Relaxed structures from a DFT study of an O vacancy near the interface of amorphous HfO2 on monolayer WS2

They can include metastable forms and reference structures, such as a clean host or a free molecule. Learned potentials proposed many of the starting structures, and made any amorphous part.

A periodic cell (H8Hf46O95S32W16, charge +2), relaxed in r2SCAN+rVV10:
197
Lattice="12.6808 0 0 0 10.9819 0 0 0 19.6542" pbc="T T T"
S 1.431 1.49 1.518
S 4.586 1.493 1.521
S 7.755 1.488 1.497
S 10.948 1.493 1.527
S 3.011 4.229 1.547
S 6.171 4.223 1.511
S 9.365 4.208 1.514
S 12.533 4.217 1.519
S 1.437 6.967 1.51
S 4.574 6.995 1.543
S 7.757 6.968 1.489
S 10.945 6.954 1.478
S 3.022 9.736 1.508
S 6.175 9.734 1.517
S 9.361 9.743 1.491
S 12.546 9.728 1.476
W 9.348 6.056 3.049
W 7.764 8.803 3.048
W 10.955 8.797 3.025
W 3.008 0.576 3.087
W 6.179 0.574 3.078
W 9.344 0.575 3.062
W 12.529 0.556 3.072
W 1.427 3.311 3.102
W 4.602 3.315 3.095
W 7.763 3.316 3.067
W 10.946 3.318 3.095
W 3.01 6.061 3.1
W 6.182 6.06 3.068
W 12.529 6.057 3.068
W 1.435 8.803 3.059
W 4.6 8.823 3.087
S 1.408 1.469 4.639
S 7.763 1.49 4.636
S 6.192 4.24 4.643
S 9.344 4.24 4.636
S 1.423 6.982 4.644
S 4.612 6.987 4.638
S 7.772 6.98 4.618
S 10.923 6.978 4.594
S 3.003 9.723 4.643
S 6.201 9.722 4.643
S 9.365 9.695 4.577
S 12.528 9.69 4.601
S 4.6 1.481 4.655
S 10.921 1.464 4.652
S 3.025 4.229 4.67
S 12.524 4.245 4.658
H 8.718 10.278 6.714
H 11.274 7.128 7.029
H 5.838 6.592 7.14
H 9.07 3.402 7.17
O 2.597 1.745 7.273
O 12.14 7.269 7.436
O 11.989 10.534 7.394
O 9.137 10.777 7.423
O 3.714 6.483 7.495
Hf 10.833 1.088 7.557
O 12.222 2.422 7.589
O 1.736 4.552 7.691
O 6.472 6.153 7.72
O 4.385 9.655 7.679
O 5.339 3.442 7.786
O 1.864 9.409 7.896
O 8.979 2.876 7.985
Hf 2.91 0.071 8.201
Hf 3.762 4.608 8.239
O 11.092 4.827 8.374
Hf 1.284 2.675 8.464
O 7.525 8.873 8.497
Hf 12.581 9.032 8.471
Hf 0.189 5.612 8.605
Hf 3.299 7.954 8.652
Hf 6.842 2.758 8.774
O 6.926 0.708 9.006
Hf 5.881 9.923 8.999
O 1.365 7.276 9.103
O 10.441 0.647 9.439
O 9.186 6.4 9.355
Hf 7.232 6.903 9.359
O 10.68 8.786 9.411
Hf 9.081 9.954 9.388
O 1.396 0.876 9.458
O 3.103 3.143 9.593
Hf 9.644 4.384 9.625
O 7.472 4.561 9.63
O 5.258 7.945 9.611
O 3.981 10.81 9.901
O 3.644 5.581 10.039
O 0.738 4.097 10.076
O 12.143 6.437 10.399
O 0.494 9.543 10.37
O 5.888 2.62 10.535
O 11.079 3.155 10.635
O 8.424 2.597 10.824
O 3.058 8.165 10.823
O 8.449 8.45 10.814
Hf 10.194 7.301 10.979
O 6.207 10.145 11
O 6.517 6.255 11.219
Hf 0.913 7.728 11.21
O 8.694 10.947 11.178
Hf 0.979 0.402 11.347
Hf 10.146 1.539 11.288
Hf 2.733 3.983 11.374
O 10.205 5.302 11.431
Hf 4.559 6.759 11.435
Hf 6.864 1.047 11.491
Hf 6.767 4.189 11.638
Hf 12.131 4.636 11.704
Hf 4.158 10.047 11.756
O 1.451 5.569 11.957
O 1.711 2.232 12.077
O 11.629 8.183 12.111
O 11.888 0.685 12.175
O 4.753 4.475 12.183
O 2.235 10.325 12.426
O 5.178 8.481 12.532
O 4.872 0.654 12.697
Hf 8.096 9.298 12.696
O 9.21 7.404 12.989
O 6.783 2.536 13.052
O 8.184 4.688 13.053
O 1.48 7.949 13.068
O 7.293 0.025 13.329
O 9.714 1.738 13.255
O 3.666 6.547 13.28
O 12.27 3.565 13.394
O 9.853 9.819 13.424
O 2.692 4.03 13.622
O 12.146 6.147 13.676
Hf 1.705 6.097 14.05
Hf 10.976 7.975 14.047
Hf 11.024 0.351 14.152
Hf 1.28 2.589 14.172
O 5.965 5.94 14.205
Hf 8.48 3.049 14.32
Hf 8.01 6.313 14.409
Hf 4.979 7.748 14.417
O 7.121 8.329 14.396
Hf 1.571 9.472 14.41
Hf 5.877 0.91 14.472
Hf 4.536 4.499 14.46
O 12.196 9.633 14.479
O 1.699 0.553 14.641
O 3.507 9.103 14.876
O 4.672 2.483 15.074
O 9.957 6.213 15.142
Hf 11.507 4.804 15.225
O 12.384 1.727 15.345
O 0.883 4.567 15.352
O 1.276 7.557 15.409
O 10.146 3.276 15.466
O 7.786 4.564 15.531
O 3.331 5.78 15.546
O 7.424 1.837 15.563
O 5.636 10.298 15.636
O 10.074 0.563 15.823
O 9.913 8.747 15.872
O 2.201 2.605 16.116
O 5.19 7.798 16.429
O 11.932 6.525 16.488
O 7.801 6.962 16.481
O 5.232 4.48 16.58
Hf 7.02 8.917 16.621
O 1.571 9.682 16.642
Hf 1.214 0.729 16.723
Hf 3.828 9.521 16.892
Hf 11.164 2.092 17.051
Hf 4.179 2.471 17.087
Hf 10.112 7.141 17.123
O 11.772 4.078 17.189
O 8.011 10.552 17.158
O 3.277 0.541 17.299
Hf 1.171 3.987 17.328
Hf 7.15 5.086 17.345
Hf 0.759 7.733 17.297
O 11.999 0.126 17.398
Hf 10.187 10.2 17.389
Hf 7.687 1.577 17.536
Hf 3.733 5.983 17.503
O 2.987 7.921 17.828
O 5.738 1.573 17.917
O 1.571 5.923 17.898
O 0.493 2.203 18.022
O 11.539 8.481 17.962
O 3.196 3.986 18.07
O 5.586 9.504 18.149
O 9.692 1.28 18.215
O 7.776 3.457 18.16
O 9.11 5.683 18.23
O 8.876 8.539 18.257
O 5.611 6.05 18.535
H 5.762 10.386 18.514
H 9.491 4.915 18.673
H 5.77 6.787 19.137
H 8.75 8.351 19.193

A periodic cell (H8Hf46O95S32W16, charge +2), relaxed in HSE06+D3(BJ):
197
Lattice="12.6808 0 0 0 10.9819 0 0 0 19.6542" pbc="T T T"
S 1.377 1.481 1.526
S 4.539 1.485 1.525
S 7.711 1.481 1.514
S 10.896 1.487 1.545
S 2.96 4.22 1.548
S 6.127 4.215 1.522
S 9.317 4.205 1.532
S 12.478 4.211 1.532
S 10.894 6.949 1.5
S 1.383 6.961 1.517
S 4.529 6.986 1.545
S 7.712 6.962 1.505
S 2.97 9.729 1.513
S 6.127 9.726 1.524
S 9.309 9.734 1.516
S 12.49 9.722 1.492
W 10.904 8.791 3.034
W 2.959 0.568 3.077
W 6.13 0.566 3.073
W 9.294 0.568 3.068
W 12.481 0.55 3.073
W 1.377 3.303 3.093
W 4.552 3.308 3.084
W 7.714 3.309 3.069
W 10.896 3.313 3.098
W 12.479 6.05 3.068
W 2.96 6.053 3.086
W 6.132 6.053 3.065
W 9.299 6.05 3.056
W 1.385 8.796 3.053
W 4.549 8.815 3.077
W 7.711 8.795 3.051
S 1.366 1.464 4.622
S 4.549 1.475 4.631
S 7.709 1.482 4.622
S 10.877 1.458 4.639
S 2.974 4.224 4.642
S 6.137 4.233 4.624
S 9.293 4.232 4.627
S 12.481 4.237 4.641
S 1.379 6.976 4.622
S 4.557 6.98 4.615
S 7.717 6.973 4.607
S 10.877 6.971 4.59
S 2.955 9.717 4.618
S 6.144 9.715 4.624
S 9.309 9.688 4.571
S 12.483 9.685 4.589
H 8.785 10.25 6.704
H 11.325 7.13 6.974
H 9.053 3.418 7.166
H 5.814 6.543 7.174
O 2.588 1.743 7.281
O 12.167 7.265 7.422
O 12.002 10.515 7.392
O 9.152 10.766 7.424
O 3.754 6.466 7.526
Hf 10.854 1.064 7.551
O 12.224 2.408 7.588
O 1.731 4.544 7.698
O 6.559 6.208 7.678
O 4.388 9.661 7.68
O 5.344 3.478 7.8
O 1.877 9.406 7.896
O 8.962 2.903 7.981
Hf 2.911 0.072 8.2
Hf 3.746 4.594 8.261
O 11.1 4.833 8.381
Hf 1.278 2.669 8.472
O 7.538 8.891 8.524
Hf 12.601 9.02 8.474
Hf 0.192 5.613 8.608
Hf 3.312 7.959 8.649
Hf 6.845 2.776 8.778
O 6.896 0.731 8.995
Hf 5.886 9.935 8.996
O 1.373 7.278 9.101
O 10.451 0.644 9.434
O 9.194 6.402 9.37
Hf 7.246 6.912 9.353
O 10.703 8.776 9.413
Hf 9.107 9.945 9.392
O 1.401 0.872 9.462
O 3.092 3.133 9.604
Hf 9.653 4.389 9.629
O 7.486 4.566 9.646
O 5.267 7.941 9.599
O 3.98 10.799 9.897
O 0.737 4.096 10.079
O 3.648 5.555 10.068
O 12.162 6.435 10.403
O 0.514 9.537 10.373
O 5.905 2.635 10.544
O 11.078 3.159 10.641
O 8.433 2.592 10.819
O 3.073 8.156 10.809
O 8.484 8.457 10.828
Hf 10.216 7.298 10.983
O 6.207 10.152 10.989
O 6.513 6.255 11.208
Hf 0.931 7.725 11.215
O 8.702 10.949 11.169
Hf 10.153 1.539 11.285
Hf 0.992 0.4 11.351
Hf 2.749 3.982 11.389
O 10.224 5.304 11.433
Hf 4.567 6.761 11.437
Hf 6.872 1.05 11.486
Hf 6.777 4.195 11.646
Hf 12.144 4.633 11.704
Hf 4.174 10.057 11.755
O 1.462 5.564 11.965
O 1.724 2.227 12.085
O 11.653 8.173 12.112
O 11.899 0.69 12.165
O 4.772 4.472 12.202
O 2.253 10.325 12.423
O 5.17 8.483 12.527
O 4.897 0.662 12.689
Hf 8.135 9.307 12.703
O 9.235 7.414 12.999
O 6.811 2.534 13.051
O 8.19 4.697 13.063
O 1.509 7.945 13.068
O 7.306 0.025 13.316
O 9.736 1.745 13.251
O 3.692 6.538 13.293
O 12.295 3.573 13.393
O 9.883 9.826 13.425
O 2.708 4.031 13.621
O 12.166 6.153 13.693
Hf 11 7.984 14.046
Hf 11.051 0.363 14.145
Hf 1.717 6.098 14.053
Hf 1.296 2.593 14.172
O 5.984 5.954 14.22
Hf 8.504 3.058 14.319
Hf 8.032 6.321 14.421
Hf 5.003 7.76 14.411
O 7.139 8.334 14.388
Hf 1.591 9.47 14.41
Hf 5.903 0.924 14.462
Hf 4.547 4.519 14.463
O 12.221 9.645 14.455
O 1.709 0.55 14.642
O 3.526 9.105 14.877
O 4.698 2.495 15.075
Hf 11.528 4.813 15.234
O 9.983 6.231 15.152
O 12.405 1.729 15.339
O 0.9 4.562 15.352
O 1.272 7.563 15.405
O 10.17 3.285 15.456
O 7.812 4.577 15.537
O 7.45 1.843 15.557
O 3.334 5.777 15.553
O 5.661 10.307 15.621
O 10.105 0.565 15.817
O 9.968 8.75 15.875
O 2.219 2.6 16.112
O 5.203 7.82 16.425
O 11.953 6.501 16.523
O 7.815 6.983 16.487
O 5.244 4.496 16.579
Hf 7.021 8.938 16.617
O 1.594 9.681 16.639
Hf 1.239 0.728 16.718
Hf 3.837 9.514 16.89
Hf 11.19 2.088 17.045
Hf 4.198 2.466 17.083
Hf 10.142 7.15 17.134
O 11.796 4.062 17.185
O 8.035 10.553 17.156
O 3.295 0.542 17.295
Hf 1.189 3.982 17.326
Hf 7.168 5.096 17.347
Hf 0.782 7.724 17.3
O 12.021 0.132 17.397
Hf 10.215 10.206 17.379
Hf 7.709 1.583 17.531
Hf 3.744 5.971 17.507
O 2.999 7.915 17.825
O 5.759 1.572 17.906
O 1.596 5.913 17.904
O 0.519 2.198 18.015
O 11.579 8.479 17.963
O 3.212 3.977 18.065
O 5.596 9.539 18.139
O 9.71 1.286 18.201
O 7.781 3.461 18.152
O 9.122 5.691 18.231
O 8.933 8.557 18.267
O 5.62 6.042 18.539
H 5.757 10.434 18.468
H 9.496 4.928 18.68
H 5.77 6.723 19.198
H 8.821 8.415 19.209

A periodic cell (H8Hf46O95S32W16, charge +2), relaxed in HSE06+D3(BJ):
197
Lattice="12.6808 0 0 0 10.9819 0 0 0 19.6542" pbc="T T T"
S 1.311 1.326 1.541
S 4.47 1.331 1.539
S 7.642 1.328 1.52
S 6.055 4.069 1.525
S 9.25 4.062 1.532
S 12.416 4.063 1.535
S 1.317 6.814 1.526
S 7.645 6.819 1.516
S 10.828 6.808 1.51
S 2.903 9.577 1.529
S 6.059 9.571 1.545
S 9.238 9.577 1.539
S 12.422 9.573 1.51
S 10.832 1.333 1.554
S 2.889 4.065 1.556
S 4.46 6.83 1.553
W 2.892 0.415 3.095
W 6.061 0.417 3.086
W 9.225 0.42 3.078
W 12.414 0.4 3.089
W 1.309 3.152 3.104
W 4.482 3.158 3.093
W 7.647 3.161 3.069
W 10.829 3.167 3.097
W 2.891 5.9 3.093
W 6.066 5.902 3.073
W 9.232 5.904 3.063
W 12.413 5.902 3.074
W 1.317 8.646 3.068
W 7.642 8.643 3.073
W 10.839 8.643 3.053
W 4.48 8.659 3.091
S 1.3 1.314 4.641
S 4.481 1.328 4.645
S 7.642 1.339 4.629
S 10.805 1.32 4.638
S 6.073 4.08 4.628
S 9.227 4.083 4.627
S 12.41 4.091 4.641
S 1.311 6.822 4.632
S 4.488 6.819 4.625
S 7.652 6.817 4.618
S 10.812 6.817 4.601
S 9.24 9.543 4.59
S 12.417 9.538 4.607
S 2.89 9.559 4.635
S 6.072 9.565 4.642
S 2.904 4.073 4.65
H 8.821 10.195 6.701
H 11.289 7.31 6.918
H 9.068 3.474 7.164
H 5.734 6.474 7.242
O 2.49 1.948 7.33
O 11.925 10.601 7.323
O 12.062 2.539 7.385
O 12.122 7.433 7.383
O 9.146 10.744 7.418
Hf 10.759 1.133 7.523
O 6.595 6.27 7.622
O 3.734 6.571 7.64
O 1.631 4.724 7.664
O 5.236 3.616 7.831
O 1.828 9.578 7.843
O 4.263 9.96 7.925
O 8.944 2.949 7.97
Hf 2.706 0.322 8.339
Hf 3.621 4.663 8.332
O 11.019 4.971 8.314
Hf 1.037 2.858 8.394
Hf 12.588 9.168 8.44
O 7.621 8.891 8.503
O 6.816 0.844 8.607
Hf 0.108 5.776 8.588
Hf 3.252 8.15 8.626
Hf 6.771 2.857 8.711
Hf 6.013 10.021 8.812
O 1.34 7.421 9.082
O 0.957 1.045 9.307
Hf 7.235 6.916 9.332
O 10.41 0.672 9.423
O 9.186 6.472 9.412
Hf 9.166 9.941 9.397
O 5.31 8.028 9.524
O 10.742 8.799 9.459
O 2.9 3.239 9.646
Hf 9.654 4.444 9.605
O 7.5 4.607 9.635
O 0.494 4.202 9.92
O 3.759 5.537 10.191
O 3.152 0.204 10.284
O 12.178 6.521 10.444
O 0.52 9.643 10.355
O 5.905 2.648 10.506
O 11.017 3.18 10.627
O 3.085 8.304 10.728
O 5.828 10.527 10.694
O 8.396 2.603 10.874
O 8.48 8.509 10.88
Hf 10.225 7.325 11.024
O 8.613 10.976 11.127
O 6.491 6.276 11.199
Hf 0.896 7.866 11.204
Hf 1.115 0.524 11.253
Hf 10.166 1.551 11.282
Hf 4.603 6.996 11.342
O 10.253 5.336 11.422
Hf 6.873 1.124 11.538
Hf 2.958 4.012 11.513
Hf 6.824 4.216 11.649
Hf 12.183 4.654 11.676
Hf 4.056 10.246 11.823
O 1.511 5.466 11.955
O 11.971 0.768 12.131
O 1.79 2.302 12.123
O 11.674 8.25 12.132
O 4.883 4.281 12.347
O 5.205 8.657 12.494
O 2.145 10.325 12.52
O 4.85 0.763 12.793
Hf 8.232 9.325 12.77
O 9.299 7.434 13.031
O 1.555 7.934 13.041
O 6.865 2.53 13.085
O 8.222 4.716 13.065
O 3.767 6.58 13.164
O 9.755 1.741 13.25
O 7.228 10.956 13.271
O 12.325 3.601 13.394
O 9.956 9.888 13.421
O 2.779 4.07 13.705
O 12.211 6.184 13.676
Hf 1.787 6.113 14.02
Hf 11.157 0.422 14.117
Hf 11.074 7.991 14.078
Hf 1.343 2.629 14.188
O 6.029 5.993 14.228
Hf 8.554 3.074 14.33
Hf 8.068 6.335 14.436
Hf 5.038 7.796 14.361
O 7.184 8.353 14.392
Hf 1.618 9.493 14.41
Hf 5.937 0.948 14.516
Hf 4.64 4.517 14.504
O 12.256 9.667 14.492
O 1.754 0.583 14.693
O 3.568 9.141 14.854
O 4.754 2.508 15.145
Hf 11.581 4.827 15.209
O 10.016 6.215 15.158
O 12.453 1.777 15.346
O 0.952 4.598 15.353
O 1.329 7.581 15.383
O 10.215 3.3 15.454
O 7.828 4.583 15.542
O 3.434 5.879 15.501
O 7.514 1.846 15.567
O 5.694 10.338 15.664
O 10.181 0.579 15.789
O 9.989 8.746 15.852
O 2.262 2.631 16.143
O 5.245 7.852 16.383
O 11.994 6.558 16.468
O 7.859 6.989 16.492
O 5.287 4.53 16.606
Hf 7.064 8.941 16.63
O 1.644 9.702 16.646
Hf 1.288 0.754 16.741
Hf 3.888 9.54 16.876
Hf 11.234 2.115 17.045
Hf 4.228 2.486 17.133
Hf 10.181 7.159 17.129
O 8.08 10.573 17.128
O 11.832 4.104 17.175
O 3.336 0.564 17.33
Hf 1.225 4.017 17.33
Hf 0.827 7.758 17.273
Hf 10.262 10.225 17.338
O 12.067 0.159 17.402
Hf 7.212 5.114 17.363
Hf 7.749 1.593 17.549
Hf 3.796 6.018 17.482
O 3.057 7.945 17.817
O 5.801 1.595 17.936
O 1.637 5.956 17.873
O 11.61 8.5 17.942
O 0.545 2.237 18.025
O 3.251 4.032 18.071
O 9.75 1.298 18.186
O 7.828 3.475 18.158
O 9.169 5.705 18.241
O 8.963 8.577 18.241
O 5.644 9.519 18.153
O 5.669 6.099 18.529
H 5.809 10.4 18.513
H 9.545 4.94 18.683
H 5.825 6.796 19.171
H 8.875 8.501 19.194

A periodic cell (H8Hf46O95S32W16), relaxed in HSE06+D3(BJ):
197
Lattice="12.6808 0 0 0 10.9819 0 0 0 19.6542" pbc="T T T"
S 7.62 1.391 1.348
S 1.359 1.354 1.535
S 6.098 4.106 1.54
S 9.29 4.078 1.535
S 12.444 4.068 1.544
S 1.364 6.824 1.531
S 10.876 6.814 1.493
S 7.698 6.873 1.504
S 2.962 9.607 1.532
S 6.115 9.636 1.55
S 12.508 9.578 1.508
S 10.845 1.306 1.606
S 4.51 1.368 1.555
S 2.925 4.093 1.564
S 4.508 6.877 1.556
S 9.331 9.655 1.557
W 10.956 8.633 3.046
W 2.923 0.443 3.101
W 12.513 0.38 3.091
W 6.175 0.518 3.083
W 9.04 0.577 3.069
W 7.68 3.11 3.062
W 1.345 3.173 3.113
W 4.516 3.197 3.098
W 10.862 3.176 3.107
W 2.943 5.927 3.097
W 9.267 5.944 3.057
W 12.447 5.912 3.077
W 6.123 5.964 3.069
W 1.385 8.66 3.071
W 4.529 8.704 3.093
W 7.708 8.695 3.058
S 9.322 9.631 4.537
S 10.806 1.289 4.623
S 4.531 1.362 4.637
S 6.129 4.121 4.609
S 9.252 4.105 4.626
S 12.437 4.101 4.647
S 1.359 6.833 4.632
S 10.852 6.832 4.609
S 4.544 6.861 4.628
S 7.71 6.882 4.608
S 12.498 9.541 4.612
S 2.951 9.586 4.641
S 6.139 9.625 4.634
S 1.344 1.34 4.659
S 2.946 4.105 4.659
S 7.628 1.428 4.782
H 8.886 10.122 6.652
H 11.416 7.324 6.76
H 6.247 5.64 7.039
H 9.002 3.47 7.14
O 11.926 10.611 7.344
Hf 10.72 1.117 7.422
O 2.504 1.979 7.384
O 12.146 7.44 7.384
O 9.14 10.664 7.41
O 12.018 2.532 7.452
O 6.755 6.263 7.554
O 1.593 4.709 7.681
O 3.66 6.542 7.672
O 5.279 3.702 7.856
O 1.822 9.579 7.865
O 4.256 9.961 7.949
O 8.905 2.984 7.976
Hf 3.588 4.652 8.333
O 11.01 4.979 8.333
Hf 2.705 0.325 8.35
Hf 1.004 2.852 8.418
Hf 12.58 9.171 8.44
O 7.615 8.856 8.537
O 6.819 0.826 8.632
Hf 0.095 5.785 8.589
Hf 3.241 8.142 8.623
Hf 6.781 2.838 8.724
Hf 6.016 10.001 8.807
O 1.327 7.421 9.113
O 0.954 1.035 9.322
Hf 7.216 6.877 9.3
O 10.342 0.703 9.375
O 9.173 6.467 9.444
Hf 9.164 9.938 9.391
O 5.3 7.997 9.511
O 10.745 8.802 9.477
Hf 9.643 4.443 9.604
O 2.888 3.239 9.676
O 7.481 4.597 9.656
O 0.483 4.202 9.939
O 3.746 5.53 10.205
O 3.149 0.212 10.298
O 0.513 9.643 10.37
O 5.898 2.628 10.518
O 12.163 6.518 10.457
O 11 3.183 10.635
O 3.087 8.312 10.732
O 5.818 10.505 10.694
O 8.377 2.596 10.873
O 8.492 8.516 10.908
Hf 10.214 7.325 11.04
O 8.6 10.972 11.137
O 6.484 6.264 11.197
Hf 0.883 7.866 11.214
Hf 1.112 0.52 11.262
Hf 10.151 1.541 11.258
Hf 4.603 6.997 11.335
O 10.24 5.334 11.439
Hf 2.947 4.022 11.526
Hf 6.859 1.104 11.553
Hf 6.82 4.201 11.664
Hf 12.166 4.655 11.682
Hf 4.052 10.239 11.83
O 1.494 5.472 11.97
O 11.955 0.764 12.116
O 1.779 2.3 12.139
O 11.669 8.247 12.15
O 4.878 4.254 12.358
O 5.198 8.649 12.503
O 2.144 10.325 12.532
O 4.862 0.742 12.809
Hf 8.226 9.314 12.787
O 1.558 7.938 13.049
O 6.864 2.511 13.104
O 8.214 4.697 13.082
O 9.295 7.425 13.053
O 9.742 1.738 13.241
O 3.759 6.565 13.151
O 7.223 10.943 13.296
O 12.317 3.607 13.403
O 9.952 9.881 13.432
O 2.765 4.076 13.717
O 12.203 6.191 13.694
Hf 1.777 6.118 14.029
Hf 11.142 0.428 14.114
Hf 11.066 7.993 14.101
Hf 1.329 2.632 14.197
O 6.023 5.98 14.22
Hf 8.538 3.049 14.365
Hf 8.061 6.323 14.448
Hf 5.023 7.777 14.368
O 7.17 8.336 14.4
Hf 1.614 9.495 14.423
Hf 4.631 4.513 14.508
O 12.252 9.674 14.492
Hf 5.946 0.94 14.554
O 1.746 0.587 14.697
O 3.567 9.144 14.865
O 4.738 2.499 15.137
Hf 11.57 4.831 15.222
O 10.006 6.209 15.178
O 12.439 1.777 15.342
O 0.943 4.609 15.365
O 1.311 7.588 15.391
O 10.213 3.295 15.451
O 3.435 5.904 15.493
O 7.505 1.831 15.621
O 7.814 4.576 15.551
O 5.684 10.337 15.71
O 10.175 0.568 15.784
O 9.978 8.737 15.861
O 2.239 2.638 16.146
O 5.236 7.838 16.376
O 11.983 6.563 16.483
O 7.856 6.977 16.503
O 5.272 4.529 16.589
O 1.638 9.707 16.649
Hf 1.276 0.757 16.745
Hf 7.062 8.92 16.671
Hf 3.892 9.552 16.892
Hf 11.22 2.112 17.051
Hf 4.206 2.504 17.13
O 8.07 10.565 17.124
O 11.818 4.106 17.177
Hf 10.173 7.162 17.159
O 3.323 0.567 17.322
Hf 1.208 4.025 17.345
Hf 0.818 7.768 17.288
O 12.062 0.157 17.389
Hf 7.212 5.103 17.382
Hf 10.249 10.23 17.354
Hf 3.79 6.031 17.486
Hf 7.71 1.563 17.652
O 3.043 7.952 17.807
O 5.756 1.643 17.934
O 1.626 5.967 17.866
O 11.6 8.511 17.943
O 0.527 2.238 18.018
O 7.852 3.462 18.134
O 3.232 4.052 18.059
O 9.752 1.274 18.177
O 9.155 5.7 18.245
O 5.642 9.401 18.18
O 8.952 8.58 18.257
O 5.658 6.069 18.521
H 9.511 5 18.802
H 5.828 10.062 18.854
H 8.895 8.586 19.221
H 5.782 6.62 19.299

A periodic cell (H8Hf46O96S32W16), relaxed in r2SCAN+rVV10:
198
Lattice="12.6808 0 0 0 10.9819 0 0 0 19.6542" pbc="T T T"
S 1.386 1.358 1.525
S 4.535 1.363 1.531
S 7.703 1.359 1.498
S 10.902 1.363 1.522
S 2.961 4.099 1.549
S 6.117 4.101 1.509
S 9.313 4.088 1.503
S 12.493 4.092 1.511
S 1.393 6.846 1.51
S 7.706 6.848 1.491
S 10.9 6.835 1.476
S 4.527 6.863 1.546
S 2.977 9.609 1.519
S 6.124 9.605 1.533
S 9.311 9.615 1.508
S 12.499 9.602 1.483
W 9.301 5.934 3.043
W 10.911 8.671 3.034
W 2.959 0.446 3.101
W 6.129 0.449 3.088
W 12.481 0.432 3.077
W 9.295 0.454 3.065
W 1.379 3.182 3.105
W 4.551 3.189 3.1
W 7.714 3.192 3.06
W 10.898 3.196 3.08
W 2.961 5.933 3.1
W 6.135 5.934 3.072
W 12.482 5.932 3.063
W 1.387 8.677 3.066
W 4.55 8.69 3.098
W 7.715 8.675 3.062
S 7.716 1.371 4.638
S 10.872 1.354 4.635
S 6.148 4.112 4.644
S 9.3 4.116 4.625
S 12.472 4.121 4.647
S 4.561 6.849 4.648
S 7.729 6.848 4.622
S 10.878 6.846 4.596
S 1.373 6.853 4.646
S 9.32 9.571 4.583
S 12.48 9.57 4.612
S 1.357 1.342 4.654
S 4.549 1.359 4.666
S 2.971 4.104 4.673
S 2.956 9.588 4.656
S 6.149 9.595 4.656
H 9 10.121 6.697
H 11.212 7.44 7.031
O 2.47 2.035 7.237
H 9.01 3.42 7.163
O 12.05 2.588 7.338
H 5.647 6.55 7.275
O 11.882 10.666 7.28
O 12.106 7.518 7.388
O 9.131 10.808 7.36
Hf 10.711 1.209 7.562
O 1.593 4.774 7.622
O 6.557 6.421 7.588
O 3.716 6.632 7.632
O 5.245 3.796 7.789
O 4.293 9.78 7.832
O 8.936 2.826 7.93
O 1.893 9.771 7.979
Hf 3.085 0.518 8.33
O 5.144 1.082 8.281
Hf 3.589 4.719 8.288
O 10.995 4.989 8.348
Hf 1.03 2.857 8.353
Hf 12.635 9.291 8.421
O 7.546 9.005 8.494
Hf 0.089 5.819 8.574
Hf 6.559 2.619 8.66
Hf 3.246 8.217 8.661
Hf 5.956 10.221 8.873
O 1.297 7.498 9.063
O 7.478 0.693 9.267
O 1.012 1.117 9.311
Hf 7.185 7.069 9.296
O 9.091 6.444 9.4
O 10.678 8.858 9.421
Hf 9.074 10.078 9.417
O 10.451 0.735 9.458
O 2.955 3.2 9.598
O 7.449 4.423 9.564
Hf 9.581 4.406 9.612
O 5.28 8.1 9.614
O 0.575 4.267 9.917
O 3.681 5.566 10.166
O 3.144 0.18 10.334
O 12.163 6.555 10.445
O 0.43 9.696 10.373
O 5.924 2.558 10.533
O 11.099 3.204 10.591
O 3.037 8.289 10.789
O 5.77 10.585 10.807
Hf 10.189 7.365 10.942
O 8.407 8.54 10.856
O 8.538 2.671 11.026
O 6.484 6.236 11.127
Hf 1.144 0.527 11.206
Hf 0.867 7.926 11.191
Hf 10.288 1.583 11.339
Hf 4.599 6.963 11.334
O 8.856 10.936 11.33
Hf 7.083 1.085 11.437
O 10.224 5.353 11.381
Hf 2.91 4.009 11.452
Hf 6.824 4.177 11.566
Hf 12.169 4.687 11.646
Hf 4.016 10.189 11.876
O 1.491 5.459 11.972
O 1.769 2.311 12.104
O 11.611 8.265 12.138
O 12.021 0.768 12.219
O 4.856 4.289 12.287
O 5.224 8.609 12.506
O 2.053 10.251 12.51
Hf 8.235 9.307 12.774
O 8.178 4.695 13.049
O 9.255 7.405 12.999
O 4.51 0.633 13.076
O 6.832 2.455 13.054
O 1.483 7.898 13.055
O 3.737 6.574 13.176
O 7.119 10.895 13.199
O 9.787 1.71 13.319
O 12.285 3.592 13.377
O 9.931 9.841 13.539
O 2.765 4.041 13.69
O 12.171 6.162 13.66
Hf 1.773 6.087 14.009
Hf 11.037 7.951 14.072
Hf 11.159 0.372 14.16
Hf 1.311 2.608 14.154
O 6.005 5.975 14.215
Hf 8.517 3.036 14.298
Hf 8.04 6.302 14.407
Hf 5.021 7.776 14.36
O 7.178 8.336 14.416
Hf 1.591 9.465 14.402
Hf 5.881 0.905 14.465
Hf 4.624 4.487 14.459
O 12.232 9.595 14.573
O 1.697 0.558 14.686
O 3.545 9.116 14.86
O 4.776 2.525 15.149
O 9.98 6.186 15.146
Hf 11.548 4.795 15.184
O 0.924 4.577 15.336
O 12.426 1.78 15.365
O 1.365 7.546 15.4
O 10.168 3.288 15.48
O 7.797 4.546 15.528
O 3.417 5.827 15.502
O 7.508 1.809 15.556
O 5.699 10.309 15.683
O 10.164 0.556 15.833
O 9.9 8.73 15.898
O 2.255 2.614 16.124
O 11.971 6.576 16.413
O 5.236 7.813 16.39
O 7.841 6.946 16.493
O 5.279 4.521 16.623
Hf 7.077 8.91 16.611
Hf 1.27 0.741 16.735
O 1.631 9.689 16.666
Hf 3.886 9.528 16.87
Hf 11.207 2.112 17.057
Hf 4.224 2.484 17.114
Hf 10.153 7.127 17.121
O 11.814 4.113 17.177
O 8.065 10.546 17.191
O 3.332 0.551 17.317
Hf 1.216 4.006 17.307
Hf 7.189 5.089 17.346
Hf 0.813 7.748 17.263
O 12.056 0.143 17.428
Hf 10.243 10.199 17.377
Hf 7.734 1.578 17.523
Hf 3.795 6.007 17.467
O 3.057 7.932 17.827
O 5.789 1.591 17.939
O 1.611 5.944 17.869
O 0.535 2.236 18.031
O 11.584 8.478 17.954
O 3.238 4.019 18.073
O 9.733 1.3 18.218
O 7.816 3.458 18.169
O 9.161 5.676 18.249
O 5.642 9.459 18.164
O 8.928 8.52 18.27
O 5.667 6.117 18.535
H 5.834 10.332 18.542
H 9.538 4.884 18.65
H 5.828 6.933 19.023
H 8.808 8.344 19.208
